Relaxed structures from a DFT study of acetic acid adsorbed on fluorinated rutile SnO2(110), with 4.7 terminal F and 4.7 bridging F per nm²

They can include metastable forms and reference structures, such as a clean host or a free molecule. Learned potentials proposed many of the starting structures, and made any amorphous part.

A slab (C2F24H4O86Sn48), relaxed in r2SCAN+rVV10 with the first 78 atoms held:
164
Lattice="11.7086 0 0 4.0184 10.9974 0 0 0 35" pbc="T T F"
F 2.622 1.834 5.001
F 5.241 3.667 5.001
F 7.865 5.499 5.001
F 10.487 7.33 5.001
F 13.108 9.16 5.001
F 4.019 10.996 5
F 7.162 0.92 5.77
F 9.783 2.751 5.77
F 12.404 4.586 5.769
F 3.317 6.419 5.77
F 5.939 8.251 5.77
F 8.559 10.085 5.769
Sn 11.705 0.003 6.897
Sn 2.618 1.837 6.897
Sn 5.239 3.67 6.898
Sn 7.86 5.502 6.898
Sn 10.481 7.336 6.897
Sn 13.102 9.168 6.897
O 9.626 0.186 7.003
O 4.697 1.655 7.011
O 12.247 2.019 7.004
O 7.318 3.487 7.01
O 3.159 3.853 7.006
O 9.939 5.321 7.011
O 5.781 5.686 7.006
O 12.559 7.154 7.012
O 8.402 7.519 7.005
O 3.473 8.987 7.01
O 11.023 9.352 7.005
O 6.094 10.82 7.011
Sn 5.851 0.004 7.1
Sn 8.472 1.837 7.101
Sn 11.093 3.67 7.098
Sn 13.714 5.503 7.1
Sn 4.627 7.336 7.1
Sn 7.248 9.169 7.099
O 7.161 0.921 8.353
O 9.782 2.755 8.352
O 12.402 4.587 8.352
O 3.316 6.42 8.352
O 5.937 8.254 8.352
O 8.558 10.087 8.352
O 11.704 0.006 8.982
O 2.617 1.838 8.983
O 5.239 3.671 8.984
O 7.86 5.503 8.984
O 10.481 7.336 8.983
O 13.102 9.17 8.983
Sn 1.308 0.92 10.277
Sn 3.929 2.753 10.277
Sn 6.55 4.586 10.278
Sn 9.171 6.419 10.278
Sn 11.792 8.252 10.277
Sn 14.413 10.085 10.277
O 9.217 0.771 10.363
Sn 7.162 0.921 10.416
O 5.106 1.071 10.364
O 11.839 2.604 10.364
Sn 9.783 2.753 10.415
O 7.727 2.903 10.363
O 2.751 4.437 10.364
Sn 12.404 4.586 10.414
O 10.348 4.736 10.364
O 5.373 6.27 10.362
Sn 3.317 6.42 10.415
O 12.969 6.569 10.362
O 7.994 8.103 10.363
Sn 5.938 8.252 10.415
O 3.882 8.402 10.363
O 10.614 9.936 10.362
Sn 8.559 10.085 10.415
O 6.503 10.235 10.362
O 11.706 0.004 11.594
O 2.618 1.837 11.595
O 5.239 3.671 11.595
O 7.86 5.504 11.595
O 10.482 7.336 11.595
O 13.102 9.169 11.594
O 12.405 4.586 12.447
O 3.318 6.42 12.447
O 7.167 0.922 12.455
O 9.78 2.747 12.45
O 5.945 8.255 12.452
O 8.556 10.081 12.455
Sn 0.003 0.003 13.614
Sn 2.618 1.839 13.63
Sn 5.239 3.672 13.63
Sn 7.861 5.498 13.617
O 9.651 0.147 13.723
O 4.673 1.69 13.683
O 12.271 1.985 13.672
O 7.293 3.516 13.675
O 3.185 3.819 13.68
O 9.919 5.364 13.703
O 5.806 5.653 13.672
O 12.542 7.179 13.661
Sn 10.494 7.345 13.665
O 8.431 7.484 13.721
O 3.44 9.02 13.704
Sn 13.09 9.159 13.663
O 11.043 9.324 13.665
O 6.079 10.854 13.673
Sn 5.849 0.006 13.762
Sn 8.472 1.834 13.78
Sn 11.094 3.671 13.754
Sn 13.716 5.503 13.765
Sn 4.628 7.337 13.755
Sn 7.252 9.169 13.781
O 9.774 2.788 15.05
O 12.418 4.558 15.045
O 3.341 6.4 15.046
O 7.145 0.922 15.067
O 5.912 8.269 15.057
O 8.564 10.1 15.071
O 0.047 0.019 15.664
O 2.628 1.837 15.698
O 5.239 3.665 15.698
O 7.826 5.476 15.67
O 10.533 7.376 15.749
O 13.047 9.13 15.747
Sn 14.416 10.126 16.836
O 9.252 0.805 16.931
Sn 3.94 2.742 16.947
Sn 9.137 6.43 16.854
O 12.97 6.573 16.905
Sn 1.316 0.937 16.958
O 11.864 2.581 17.042
Sn 6.534 4.586 16.958
O 10.326 4.784 17.025
O 7.956 8.081 16.961
O 3.836 8.436 17.04
Sn 7.185 0.906 17.149
O 5.097 1.089 17.088
Sn 9.775 2.787 17.134
O 7.686 2.94 17.069
O 2.788 4.398 17.058
Sn 12.407 4.586 17.12
O 5.377 6.239 17.064
Sn 3.311 6.417 17.124
Sn 5.91 8.273 17.141
O 10.649 9.887 17.119
O 6.483 10.285 17.071
Sn 11.811 8.222 17.207
Sn 8.566 10.063 17.155
F 11.692 0.02 18.236
F 7.847 5.518 18.244
F 2.626 1.851 18.293
F 5.228 3.668 18.296
F 10.155 7.355 18.296
F 13.186 9.542 18.284
F 9.792 2.752 19.038
F 12.427 4.616 19.03
F 5.91 8.249 19.046
F 7.248 0.877 19.059
F 3.288 6.422 19.062
F 8.57 10.012 19.064
O 12.366 7.527 19.182
C 12.449 7.917 20.358
H 13.947 6.836 20.526
H 11.8 9.906 20.512
H 10.529 8.719 20.702
C 11.566 8.935 20.962
O 13.383 7.401 21.105
H 11.699 8.992 22.038

A slab (C2F24H4O86Sn48), relaxed in r2SCAN+rVV10 with the first 78 atoms held:
164
Lattice="11.7086 0 0 4.0184 10.9974 0 0 0 35" pbc="T T F"
F 2.622 1.834 5.001
F 5.241 3.667 5.001
F 7.865 5.499 5.001
F 10.487 7.33 5.001
F 13.108 9.16 5.001
F 4.019 10.996 5
F 7.162 0.92 5.77
F 9.783 2.751 5.77
F 12.404 4.586 5.769
F 3.317 6.419 5.77
F 5.939 8.251 5.77
F 8.559 10.085 5.769
Sn 11.705 0.003 6.897
Sn 2.618 1.837 6.897
Sn 5.239 3.67 6.898
Sn 7.86 5.502 6.898
Sn 10.481 7.336 6.897
Sn 13.102 9.168 6.897
O 9.626 0.186 7.003
O 4.697 1.655 7.011
O 12.247 2.019 7.004
O 7.318 3.487 7.01
O 3.159 3.853 7.006
O 9.939 5.321 7.011
O 5.781 5.686 7.006
O 12.559 7.154 7.012
O 8.402 7.519 7.005
O 3.473 8.987 7.01
O 11.023 9.352 7.005
O 6.094 10.82 7.011
Sn 5.851 0.004 7.1
Sn 8.472 1.837 7.101
Sn 11.093 3.67 7.098
Sn 13.714 5.503 7.1
Sn 4.627 7.336 7.1
Sn 7.248 9.169 7.099
O 7.161 0.921 8.353
O 9.782 2.755 8.352
O 12.402 4.587 8.352
O 3.316 6.42 8.352
O 5.937 8.254 8.352
O 8.558 10.087 8.352
O 11.704 0.006 8.982
O 2.617 1.838 8.983
O 5.239 3.671 8.984
O 7.86 5.503 8.984
O 10.481 7.336 8.983
O 13.102 9.17 8.983
Sn 1.308 0.92 10.277
Sn 3.929 2.753 10.277
Sn 6.55 4.586 10.278
Sn 9.171 6.419 10.278
Sn 11.792 8.252 10.277
Sn 14.413 10.085 10.277
O 9.217 0.771 10.363
Sn 7.162 0.921 10.416
O 5.106 1.071 10.364
O 11.839 2.604 10.364
Sn 9.783 2.753 10.415
O 7.727 2.903 10.363
O 2.751 4.437 10.364
Sn 12.404 4.586 10.414
O 10.348 4.736 10.364
O 5.373 6.27 10.362
Sn 3.317 6.42 10.415
O 12.969 6.569 10.362
O 7.994 8.103 10.363
Sn 5.938 8.252 10.415
O 3.882 8.402 10.363
O 10.614 9.936 10.362
Sn 8.559 10.085 10.415
O 6.503 10.235 10.362
O 11.706 0.004 11.594
O 2.618 1.837 11.595
O 5.239 3.671 11.595
O 7.86 5.504 11.595
O 10.482 7.336 11.595
O 13.102 9.169 11.594
O 7.162 0.922 12.448
O 9.783 2.755 12.447
O 12.408 4.592 12.452
O 3.312 6.418 12.455
O 5.94 8.257 12.454
O 8.552 10.085 12.45
Sn 2.618 1.844 13.614
Sn 5.241 3.67 13.63
Sn 7.861 5.503 13.63
Sn 10.477 7.338 13.617
O 9.644 0.161 13.661
O 4.673 1.689 13.672
O 12.268 1.977 13.704
O 7.295 3.523 13.681
O 3.187 3.826 13.674
O 9.917 5.355 13.673
O 5.806 5.651 13.684
O 12.538 7.192 13.721
O 8.42 7.485 13.675
O 3.454 9.014 13.664
Sn 13.115 9.177 13.665
O 11.057 9.318 13.703
O 6.065 10.856 13.723
Sn 15.71 10.993 13.663
Sn 5.851 0.004 13.755
Sn 8.473 1.839 13.766
Sn 11.094 3.671 13.755
Sn 13.716 5.506 13.781
Sn 4.628 7.334 13.762
Sn 7.245 9.169 13.779
O 7.139 0.944 15.046
O 9.772 2.783 15.047
O 8.588 10.065 15.05
O 12.41 4.556 15.057
O 3.331 6.419 15.071
O 5.933 8.236 15.067
O 2.648 1.88 15.664
O 5.242 3.679 15.698
O 7.855 5.504 15.698
O 10.444 7.312 15.67
O 13.157 9.204 15.749
O 15.667 10.963 15.747
Sn 1.347 0.909 16.836
O 9.221 0.771 16.906
Sn 6.542 4.601 16.948
Sn 11.79 8.217 16.854
O 6.546 10.255 16.932
O 5.093 1.102 17.043
O 11.855 2.55 17.041
Sn 3.946 2.756 16.958
Sn 9.165 6.404 16.958
O 12.935 6.541 16.961
O 10.652 9.899 17.025
Sn 7.162 0.924 17.121
Sn 9.779 2.749 17.125
O 7.703 2.951 17.059
O 2.791 4.401 17.071
Sn 12.413 4.553 17.141
O 10.32 4.75 17.064
O 5.387 6.255 17.088
O 8.014 8.051 17.069
Sn 5.932 8.279 17.149
O 3.847 8.451 17.119
Sn 8.587 10.066 17.135
Sn 3.297 6.434 17.155
Sn 14.391 10.113 17.208
F 2.628 1.819 18.236
F 10.491 7.318 18.244
F 5.254 3.673 18.293
F 7.854 5.493 18.296
F 13.009 8.855 18.296
F 4.393 10.952 18.284
F 7.196 0.933 19.03
F 12.391 4.561 19.046
F 8.561 10.094 19.038
F 9.775 2.724 19.063
F 3.251 6.454 19.063
F 5.926 8.348 19.059
O 13.927 10.872 19.184
C 14.323 10.817 20.359
H 9.801 1.598 20.527
H 4.261 9.527 20.513
H 14.419 8.738 20.705
C 14.978 9.639 20.964
O 10.138 0.874 21.107
H 15.078 9.747 22.04

A slab (C2F24H4O86Sn48), relaxed in r2SCAN+rVV10 with the first 78 atoms held:
164
Lattice="11.7086 0 0 4.0184 10.9974 0 0 0 35" pbc="T T F"
F 2.622 1.834 5.001
F 5.241 3.667 5.001
F 7.865 5.499 5.001
F 10.487 7.33 5.001
F 13.108 9.16 5.001
F 4.019 10.996 5
F 7.162 0.92 5.77
F 9.783 2.751 5.77
F 12.404 4.586 5.769
F 3.317 6.419 5.77
F 5.939 8.251 5.77
F 8.559 10.085 5.769
Sn 11.705 0.003 6.897
Sn 2.618 1.837 6.897
Sn 5.239 3.67 6.898
Sn 7.86 5.502 6.898
Sn 10.481 7.336 6.897
Sn 13.102 9.168 6.897
O 9.626 0.186 7.003
O 4.697 1.655 7.011
O 12.247 2.019 7.004
O 7.318 3.487 7.01
O 3.159 3.853 7.006
O 9.939 5.321 7.011
O 5.781 5.686 7.006
O 12.559 7.154 7.012
O 8.402 7.519 7.005
O 3.473 8.987 7.01
O 11.023 9.352 7.005
O 6.094 10.82 7.011
Sn 5.851 0.004 7.1
Sn 8.472 1.837 7.101
Sn 11.093 3.67 7.098
Sn 13.714 5.503 7.1
Sn 4.627 7.336 7.1
Sn 7.248 9.169 7.099
O 7.161 0.921 8.353
O 9.782 2.755 8.352
O 12.402 4.587 8.352
O 3.316 6.42 8.352
O 5.937 8.254 8.352
O 8.558 10.087 8.352
O 11.704 0.006 8.982
O 2.617 1.838 8.983
O 5.239 3.671 8.984
O 7.86 5.503 8.984
O 10.481 7.336 8.983
O 13.102 9.17 8.983
Sn 1.308 0.92 10.277
Sn 3.929 2.753 10.277
Sn 6.55 4.586 10.278
Sn 9.171 6.419 10.278
Sn 11.792 8.252 10.277
Sn 14.413 10.085 10.277
O 9.217 0.771 10.363
Sn 7.162 0.921 10.416
O 5.106 1.071 10.364
O 11.839 2.604 10.364
Sn 9.783 2.753 10.415
O 7.727 2.903 10.363
O 2.751 4.437 10.364
Sn 12.404 4.586 10.414
O 10.348 4.736 10.364
O 5.373 6.27 10.362
Sn 3.317 6.42 10.415
O 12.969 6.569 10.362
O 7.994 8.103 10.363
Sn 5.938 8.252 10.415
O 3.882 8.402 10.363
O 10.614 9.936 10.362
Sn 8.559 10.085 10.415
O 6.503 10.235 10.362
O 11.706 0.004 11.594
O 2.618 1.837 11.595
O 5.239 3.671 11.595
O 7.86 5.504 11.595
O 10.482 7.336 11.595
O 13.102 9.169 11.594
O 12.401 4.587 12.446
O 3.317 6.422 12.445
O 5.943 8.259 12.45
O 7.166 0.924 12.455
O 9.775 2.752 12.453
O 8.556 10.083 12.454
Sn 11.701 0.007 13.615
Sn 7.861 5.508 13.615
Sn 10.482 7.336 13.63
Sn 13.104 9.168 13.63
O 9.644 0.153 13.675
O 4.678 1.682 13.661
Sn 2.631 1.848 13.667
O 12.28 1.988 13.704
O 7.289 3.523 13.723
Sn 5.225 3.66 13.668
O 3.177 3.829 13.658
O 9.916 5.354 13.671
O 5.801 5.642 13.705
O 12.537 7.188 13.678
O 8.429 7.491 13.676
O 3.451 9.021 13.672
O 11.049 9.317 13.686
O 6.071 10.86 13.721
Sn 5.853 0.004 13.764
Sn 8.469 1.837 13.782
Sn 11.092 3.67 13.756
Sn 13.712 5.503 13.757
Sn 4.629 7.336 13.752
Sn 7.251 9.174 13.78
O 12.386 4.606 15.047
O 3.303 6.443 15.04
O 5.943 8.225 15.048
O 7.156 0.91 15.071
O 9.809 2.739 15.059
O 8.574 10.09 15.069
O 2.674 1.883 15.749
O 7.899 5.526 15.664
O 10.489 7.336 15.697
O 13.101 9.167 15.697
O 15.681 10.99 15.666
O 5.175 3.625 15.751
Sn 1.311 0.884 16.844
Sn 6.579 4.573 16.837
O 2.749 4.429 16.944
Sn 11.784 8.266 16.945
O 6.47 10.201 16.945
O 7.758 2.926 16.966
O 5.396 6.222 17.004
Sn 9.186 6.42 16.955
O 3.859 8.425 17.049
Sn 14.409 10.073 16.957
O 9.242 0.725 17.066
O 5.075 1.122 17.131
O 11.886 2.575 17.052
Sn 9.808 2.736 17.143
Sn 12.405 4.592 17.122
O 10.341 4.768 17.055
Sn 3.319 6.423 17.106
O 12.942 6.61 17.06
O 8.035 8.063 17.05
Sn 5.951 8.219 17.133
O 10.63 9.918 17.074
Sn 7.156 0.942 17.156
Sn 3.903 2.781 17.241
Sn 8.539 10.101 17.153
F 7.863 5.486 18.236
F 4.031 10.989 18.238
F 2.564 1.471 18.275
F 5.535 3.679 18.294
F 10.496 7.337 18.29
F 13.098 9.157 18.291
F 9.802 2.77 19.047
F 3.344 6.351 19.02
F 5.935 8.205 19.037
F 7.176 0.993 19.062
F 12.385 4.645 19.061
F 8.508 10.066 19.055
O 3.301 3.418 19.263
C 3.51 3.901 20.385
H 1.76 4.535 20.394
H 5.406 3.029 20.802
H 5.345 4.798 20.798
O 2.524 4.471 21.017
C 4.811 3.89 21.094
H 4.656 3.927 22.169

A slab (C2F24H4O86Sn48), relaxed in r2SCAN+rVV10 with the first 78 atoms held:
164
Lattice="11.7086 0 0 4.0184 10.9974 0 0 0 35" pbc="T T F"
F 2.622 1.834 5.001
F 5.241 3.667 5.001
F 7.865 5.499 5.001
F 10.487 7.33 5.001
F 13.108 9.16 5.001
F 4.019 10.996 5
F 7.162 0.92 5.77
F 9.783 2.751 5.77
F 12.404 4.586 5.769
F 3.317 6.419 5.77
F 5.939 8.251 5.77
F 8.559 10.085 5.769
Sn 11.705 0.003 6.897
Sn 2.618 1.837 6.897
Sn 5.239 3.67 6.898
Sn 7.86 5.502 6.898
Sn 10.481 7.336 6.897
Sn 13.102 9.168 6.897
O 9.626 0.186 7.003
O 4.697 1.655 7.011
O 12.247 2.019 7.004
O 7.318 3.487 7.01
O 3.159 3.853 7.006
O 9.939 5.321 7.011
O 5.781 5.686 7.006
O 12.559 7.154 7.012
O 8.402 7.519 7.005
O 3.473 8.987 7.01
O 11.023 9.352 7.005
O 6.094 10.82 7.011
Sn 5.851 0.004 7.1
Sn 8.472 1.837 7.101
Sn 11.093 3.67 7.098
Sn 13.714 5.503 7.1
Sn 4.627 7.336 7.1
Sn 7.248 9.169 7.099
O 7.161 0.921 8.353
O 9.782 2.755 8.352
O 12.402 4.587 8.352
O 3.316 6.42 8.352
O 5.937 8.254 8.352
O 8.558 10.087 8.352
O 11.704 0.006 8.982
O 2.617 1.838 8.983
O 5.239 3.671 8.984
O 7.86 5.503 8.984
O 10.481 7.336 8.983
O 13.102 9.17 8.983
Sn 1.308 0.92 10.277
Sn 3.929 2.753 10.277
Sn 6.55 4.586 10.278
Sn 9.171 6.419 10.278
Sn 11.792 8.252 10.277
Sn 14.413 10.085 10.277
O 9.217 0.771 10.363
Sn 7.162 0.921 10.416
O 5.106 1.071 10.364
O 11.839 2.604 10.364
Sn 9.783 2.753 10.415
O 7.727 2.903 10.363
O 2.751 4.437 10.364
Sn 12.404 4.586 10.414
O 10.348 4.736 10.364
O 5.373 6.27 10.362
Sn 3.317 6.42 10.415
O 12.969 6.569 10.362
O 7.994 8.103 10.363
Sn 5.938 8.252 10.415
O 3.882 8.402 10.363
O 10.614 9.936 10.362
Sn 8.559 10.085 10.415
O 6.503 10.235 10.362
O 11.706 0.004 11.594
O 2.618 1.837 11.595
O 5.239 3.671 11.595
O 7.86 5.504 11.595
O 10.482 7.336 11.595
O 13.102 9.169 11.594
O 12.404 4.586 12.447
O 3.317 6.418 12.447
O 7.167 0.922 12.455
O 9.778 2.748 12.453
O 5.945 8.253 12.45
O 8.557 10.081 12.454
Sn 0.002 0.002 13.617
Sn 2.617 1.838 13.63
Sn 5.238 3.671 13.63
Sn 7.86 5.496 13.615
O 9.65 0.148 13.721
O 4.673 1.689 13.683
O 12.27 1.985 13.672
O 7.292 3.514 13.673
O 3.184 3.817 13.681
O 9.919 5.363 13.705
O 5.806 5.651 13.672
O 12.543 7.179 13.662
Sn 10.495 7.345 13.664
O 8.432 7.482 13.723
O 3.44 9.02 13.703
Sn 13.09 9.16 13.665
O 11.043 9.324 13.665
O 6.077 10.853 13.675
Sn 5.851 0.007 13.763
Sn 8.471 1.834 13.782
Sn 11.093 3.67 13.755
Sn 13.714 5.501 13.765
Sn 4.627 7.336 13.754
Sn 7.252 9.169 13.779
O 12.415 4.557 15.046
O 3.339 6.397 15.046
O 5.909 8.272 15.05
O 7.147 0.921 15.071
O 9.777 2.784 15.057
O 8.564 10.102 15.067
O 0.034 0.028 15.669
O 2.623 1.835 15.698
O 5.237 3.661 15.698
O 7.83 5.46 15.664
O 10.538 7.374 15.747
O 13.048 9.134 15.749
Sn 9.132 6.431 16.837
Sn 3.937 2.738 16.947
O 12.966 6.569 16.906
O 7.951 8.082 16.932
Sn 14.415 10.121 16.854
O 9.252 0.799 16.961
Sn 1.314 0.936 16.958
Sn 6.533 4.583 16.958
O 10.333 4.79 17.041
O 5.386 6.238 17.042
O 3.845 8.439 17.025
O 5.092 1.085 17.088
O 11.867 2.589 17.064
Sn 9.774 2.786 17.141
O 7.688 2.939 17.072
O 2.776 4.389 17.059
Sn 12.409 4.59 17.124
Sn 3.317 6.416 17.121
Sn 5.91 8.271 17.135
O 10.65 9.887 17.119
Sn 8.565 10.058 17.149
O 6.483 10.286 17.069
Sn 7.181 0.906 17.155
Sn 11.815 8.224 17.208
F 11.696 0.021 18.244
F 7.851 5.52 18.236
F 2.624 1.847 18.295
F 5.224 3.667 18.293
F 10.105 7.385 18.285
F 13.197 9.483 18.296
F 9.796 2.779 19.046
F 3.284 6.406 19.03
F 5.937 8.243 19.038
F 7.227 0.886 19.064
F 12.413 4.614 19.063
F 8.571 9.988 19.059
O 12.279 7.464 19.183
C 11.884 7.517 20.359
H 12.386 5.738 20.524
H 10.242 8.814 20.509
H 11.795 9.594 20.715
C 11.23 8.695 20.966
O 12.05 6.461 21.105
H 11.124 8.583 22.04

A slab (C2F24H4O86Sn48), relaxed in r2SCAN+rVV10 with the first 78 atoms held:
164
Lattice="11.7086 0 0 4.0184 10.9974 0 0 0 35" pbc="T T F"
F 2.622 1.834 5.001
F 5.241 3.667 5.001
F 7.865 5.499 5.001
F 10.487 7.33 5.001
F 13.108 9.16 5.001
F 4.019 10.996 5
F 7.162 0.92 5.77
F 9.783 2.751 5.77
F 12.404 4.586 5.769
F 3.317 6.419 5.77
F 5.939 8.251 5.77
F 8.559 10.085 5.769
Sn 11.705 0.003 6.897
Sn 2.618 1.837 6.897
Sn 5.239 3.67 6.898
Sn 7.86 5.502 6.898
Sn 10.481 7.336 6.897
Sn 13.102 9.168 6.897
O 9.626 0.186 7.003
O 4.697 1.655 7.011
O 12.247 2.019 7.004
O 7.318 3.487 7.01
O 3.159 3.853 7.006
O 9.939 5.321 7.011
O 5.781 5.686 7.006
O 12.559 7.154 7.012
O 8.402 7.519 7.005
O 3.473 8.987 7.01
O 11.023 9.352 7.005
O 6.094 10.82 7.011
Sn 5.851 0.004 7.1
Sn 8.472 1.837 7.101
Sn 11.093 3.67 7.098
Sn 13.714 5.503 7.1
Sn 4.627 7.336 7.1
Sn 7.248 9.169 7.099
O 7.161 0.921 8.353
O 9.782 2.755 8.352
O 12.402 4.587 8.352
O 3.316 6.42 8.352
O 5.937 8.254 8.352
O 8.558 10.087 8.352
O 11.704 0.006 8.982
O 2.617 1.838 8.983
O 5.239 3.671 8.984
O 7.86 5.503 8.984
O 10.481 7.336 8.983
O 13.102 9.17 8.983
Sn 1.308 0.92 10.277
Sn 3.929 2.753 10.277
Sn 6.55 4.586 10.278
Sn 9.171 6.419 10.278
Sn 11.792 8.252 10.277
Sn 14.413 10.085 10.277
O 9.217 0.771 10.363
Sn 7.162 0.921 10.416
O 5.106 1.071 10.364
O 11.839 2.604 10.364
Sn 9.783 2.753 10.415
O 7.727 2.903 10.363
O 2.751 4.437 10.364
Sn 12.404 4.586 10.414
O 10.348 4.736 10.364
O 5.373 6.27 10.362
Sn 3.317 6.42 10.415
O 12.969 6.569 10.362
O 7.994 8.103 10.363
Sn 5.938 8.252 10.415
O 3.882 8.402 10.363
O 10.614 9.936 10.362
Sn 8.559 10.085 10.415
O 6.503 10.235 10.362
O 11.706 0.004 11.594
O 2.618 1.837 11.595
O 5.239 3.671 11.595
O 7.86 5.504 11.595
O 10.482 7.336 11.595
O 13.102 9.169 11.594
O 7.163 0.92 12.456
O 9.784 2.752 12.456
O 12.404 4.585 12.454
O 3.318 6.419 12.454
O 5.94 8.252 12.456
O 8.559 10.084 12.456
Sn 11.707 0.004 13.63
Sn 2.619 1.837 13.632
Sn 5.24 3.67 13.632
Sn 7.86 5.502 13.631
Sn 10.483 7.336 13.632
Sn 13.102 9.168 13.632
O 9.651 0.153 13.694
O 4.674 1.688 13.689
O 12.271 1.987 13.69
O 7.295 3.52 13.687
O 3.184 3.819 13.691
O 9.916 5.353 13.689
O 5.804 5.652 13.69
O 12.538 7.185 13.684
O 8.426 7.484 13.694
O 3.45 9.02 13.687
O 11.047 9.318 13.688
O 6.072 10.852 13.687
Sn 5.851 0.004 13.77
Sn 8.473 1.837 13.772
Sn 11.093 3.67 13.771
Sn 13.714 5.502 13.767
Sn 4.628 7.337 13.768
Sn 7.249 9.168 13.775
O 7.159 0.923 15.067
O 9.781 2.759 15.069
O 12.405 4.588 15.068
O 3.317 6.421 15.063
O 5.934 8.253 15.072
O 8.558 10.089 15.07
O 0.008 0.001 15.694
O 2.62 1.835 15.699
O 5.242 3.668 15.699
O 7.856 5.498 15.698
O 10.488 7.331 15.697
O 13.104 9.159 15.697
Sn 3.932 2.751 16.947
Sn 9.168 6.418 16.942
Sn 14.417 10.089 16.937
O 9.243 0.743 17.033
Sn 1.31 0.921 16.954
O 11.864 2.571 17.048
O 2.781 4.407 17.047
Sn 6.549 4.583 16.953
O 8.012 8.069 17.037
Sn 11.792 8.247 16.961
O 10.64 9.9 17.043
Sn 7.166 0.917 17.149
O 5.087 1.1 17.06
O 7.701 2.932 17.06
O 10.328 4.769 17.055
O 5.387 6.233 17.066
Sn 3.318 6.418 17.14
O 12.95 6.601 17.053
O 3.856 8.43 17.058
O 6.484 10.269 17.062
Sn 9.784 2.754 17.154
Sn 12.405 4.583 17.15
Sn 5.937 8.253 17.156
Sn 8.562 10.08 17.154
F 11.704 0.005 18.275
F 2.621 1.842 18.283
F 5.237 3.668 18.285
F 7.858 5.504 18.279
F 10.452 7.345 18.274
F 13.099 9.209 18.265
F 7.181 0.878 19.052
F 9.785 2.751 19.052
F 12.451 4.584 19.051
F 3.254 6.425 19.06
F 5.945 8.233 19.054
F 8.595 10.06 19.056
H 13.446 6.907 20.01
O 12.573 7.303 20.213
H 11.248 9.831 20.434
C 12.771 8.437 20.908
O 13.879 8.838 21.184
C 11.498 9.143 21.247
H 10.678 8.438 21.364
H 11.639 9.737 22.146
